Relaxed structures from a DFT study of interstitial N at the Σ5 (310)[001] symmetric tilt grain boundary in fluorite NiSi2

They can include metastable forms and reference structures, such as a clean host or a free molecule. Learned potentials proposed many of the starting structures, and made any amorphous part.

A slab (NNi56Si112), relaxed in r2SCAN with the first 26 atoms held:
169
Lattice="5.3861 8.5162 0 -5.3861 8.5162 0 0 0 37.64" pbc="T T F"
Ni -0.23 6.217 18.13
Ni -0.23 14.733 18.13
Si -4.056 10.479 18.212
Si 1.33 10.479 18.212
Si -1.439 10.577 18.234
Si 3.947 10.577 18.234
Si -1.525 4.531 19.101
Si -1.525 13.046 19.101
Si 1.354 4.805 19.171
Ni -2.628 8.946 19.198
Ni 2.758 8.946 19.198
Si 1.354 13.321 19.171
Ni -4.043 7.02 19.839
Si -1.496 6.996 19.829
Ni 1.343 7.019 19.839
Si 3.89 6.996 19.829
Si 0.082 2.97 19.974
Si 0.082 11.487 19.974
Ni -2.606 5.163 21.07
Ni 2.78 5.162 21.07
Si -3.947 8.991 21.174
Si 1.439 8.991 21.174
Si -1.452 9.127 21.224
Si 3.934 9.127 21.224
Ni 0.034 2.175 22.011
Ni 0.034 10.691 22.011
Si 2.486 4.107 6.513
Si 2.492 12.805 6.501
Si 1.34 10.893 7.187
Si 0.998 2.617 7.402
Si -1.317 2.722 7.432
Si -0.995 11.74 7.623
Si 0.787 13.385 8.081
Si 1.595 5.574 8.18
N 2.454 7.117 8.18
Ni -0.148 9.605 8.203
Ni -0.141 0.885 8.251
Si -4.004 7.86 8.92
Si -1.568 7.898 8.862
Si 3.867 7.768 8.98
Si 1.148 7.962 9.016
Ni 2.531 12.035 8.982
Ni -2.827 12.131 9.042
Ni -0.12 6.221 9.737
Si -4.167 10.4 9.789
Si -1.49 10.425 9.806
Si 1.22 10.415 9.829
Si 3.89 10.374 9.796
Ni -0.011 14.725 9.801
Si -1.468 4.513 10.511
Si 1.183 4.512 10.59
Si -1.442 13.048 10.571
Si 1.252 12.985 10.609
Ni -2.804 8.806 10.769
Ni 2.547 8.765 10.758
Si 3.934 7.035 11.418
Si -1.458 7.051 11.401
Ni -0.134 2.784 11.49
Si 1.184 7.039 11.458
Si -4.146 7.084 11.466
Ni -0.108 11.307 11.523
Ni -2.805 5.378 12.32
Ni 2.564 5.383 12.329
Si -4.186 9.625 12.368
Si -1.457 9.641 12.367
Si 1.214 9.617 12.391
Si 3.909 9.632 12.361
Si -1.478 3.676 13.122
Si 1.23 3.669 13.133
Si -1.487 12.19 13.137
Ni -0.151 7.907 13.175
Si 1.245 12.192 13.159
Ni -0.154 16.43 13.173
Si -1.498 6.24 14.019
Si 1.223 6.244 14.018
Si 3.88 6.244 14.028
Ni -2.818 10.503 14.046
Si 1.22 14.759 13.998
Ni 2.579 10.51 14.057
Ni -0.126 4.53 14.797
Ni -0.131 13.051 14.801
Si -4.181 8.8 14.866
Si -1.474 8.794 14.878
Si 1.205 8.8 14.868
Si 3.916 8.797 14.884
Si -1.45 2.859 15.703
Si 1.212 2.862 15.702
Ni -2.864 7.129 15.72
Ni 2.523 7.136 15.732
Si -1.456 11.374 15.699
Si 1.212 11.381 15.705
Ni -0.094 1.148 16.548
Si -1.497 5.406 16.479
Si 1.182 5.404 16.521
Ni -0.099 9.666 16.542
Si -1.498 13.924 16.485
Si 1.183 13.92 16.523
Ni -2.829 12.256 17.335
Ni 2.558 12.257 17.336
Si -1.476 7.993 17.391
Si 3.912 7.996 17.394
Si -4.135 7.938 17.599
Si 1.249 7.939 17.602
Si -4.003 6.657 22.083
Si 1.384 6.657 22.082
Si -1.303 6.675 22.176
Si 4.083 6.675 22.176
Si -1.335 3.992 22.709
Si 1.429 3.997 22.709
Si -1.336 12.508 22.71
Si 1.429 12.513 22.709
Ni -2.646 8.307 23.073
Ni 2.741 8.308 23.074
Ni 0.05 5.704 23.704
Si -4.003 10.021 23.745
Si 1.383 10.021 23.745
Ni 0.05 14.219 23.704
Si -1.296 10.025 23.768
Si 4.09 10.025 23.768
Si -4.013 7.4 24.64
Si 1.373 7.4 24.64
Ni -2.651 11.72 24.56
Ni 2.735 11.72 24.56
Si -1.278 7.413 24.668
Si 4.108 7.413 24.668
Ni 0.055 0.623 25.442
Si 1.382 4.85 25.397
Si -1.289 4.852 25.392
Ni 0.054 9.139 25.442
Si -1.29 13.368 25.392
Si 1.382 13.366 25.397
Si -1.313 2.314 26.279
Si 1.408 2.315 26.279
Ni -2.649 6.516 26.289
Ni 2.737 6.516 26.289
Si -1.313 10.83 26.279
Si 1.408 10.831 26.279
Ni 0.044 3.989 27.086
Si -3.962 8.265 27.103
Si -1.328 8.265 27.103
Si 1.423 8.265 27.102
Si 4.058 8.265 27.103
Ni 0.044 12.505 27.086
Ni -2.643 9.941 27.923
Ni 2.744 9.941 27.923
Si -1.293 5.669 27.982
Si 1.383 5.669 27.982
Si -1.293 14.185 27.982
Si 1.383 14.185 27.982
Ni 0.045 7.41 28.637
Ni 0.045 15.926 28.638
Si -1.333 3.155 28.884
Si 1.426 3.152 28.878
Si -1.333 11.671 28.884
Si 1.426 11.669 28.878
Ni -2.649 4.89 29.618
Ni 2.737 4.889 29.618
Si -3.996 9.032 29.714
Si -1.296 9.034 29.72
Si 1.39 9.032 29.714
Si 4.09 9.034 29.72
Ni 0.049 2.181 30.315
Ni 0.049 10.697 30.315
Si -1.156 6.487 30.467
Si 1.247 6.485 30.468
Si -1.157 15.003 30.467
Si 1.247 15.001 30.468
Ni -2.648 7.996 31.139
Ni 2.738 7.997 31.139
